Crystal record: Y3MnO6 (P-62m)

Y3MnO6 was derived from Y3VO6 (P-62m; itself a randomly generated crystal) by replacing V by Mn.

Structure relaxed by r2SCAN in the program VASP. Relaxed separately: PBEsol (VASP) and the machine-learned potential PET-OMat-S.

Computing times, on virtual CPUs of a shared Intel Xeon server
Method | k-points | One run
r2SCAN (VASP) | 6×6×8 | 3.9 min on 16 CPUs
PBEsol (VASP) | 6×6×8 | 2.6 min on 6 CPUs
PET-OMat-S | n/a | under 1 s on 1 CPU
One run is the wall time to compute the 10-atom cell from scratch, at fixed geometry with those k-points, plus any analysis of its bands, orbitals and charges, which differs between methods.

A machine-learned potential finds that this structure, once disturbed, distorts and gains at least 35 meV per atom. r2SCAN often misses the gap of magnetic compounds like this one. The formation energy's elemental references include antiferromagnetic fcc Mn. The density of states is a broadened average over interpolated bands, and can be 20% or more from the value at the Fermi level itself. The spins were started parallel, and another order may lie lower.

The crystal is hexagonal (P-62m). Its primitive cell in JSON:
{"lattice_angstrom": [[6.8289, 0.0, 0.0], [-3.4144, 5.914, 0.0], [0.0, 0.0, 4.1948]], "species": ["O", "O", "O", "O", "O", "O", "Mn", "Y", "Y", "Y"], "fractional": [[0.0, 0.0, 0.5], [0.724, 0.724, 0.0], [0.0, 0.276, 0.0], [0.3333, 0.6667, 0.5], [0.6667, 0.3333, 0.5], [0.276, 0.0, 0.0], [0.0, 0.0, 0.0], [0.6398, 0.6398, 0.5], [0.0, 0.3602, 0.5], [0.3602, 0.0, 0.5]]}

Method | Formation energy (eV/atom) | Spin moment per atom (μB) | Volume per atom (Å³) | Density of states at E_F (states/eV per atom)
r2SCAN | −3.195 | 0.40 | 16.94 | 0.49
PBEsol | −2.934 | 0.40 | 16.61 | 0.47
PET-OMat-S | n/a | n/a | 17.26 | n/a

It has no band gap in r2SCAN, and the states at the Fermi level are mainly Mn d and O p.

At 0 K, PET-OMat-S finds it unstable, with imaginary vibration at the zone centre (down to 158i cm⁻¹).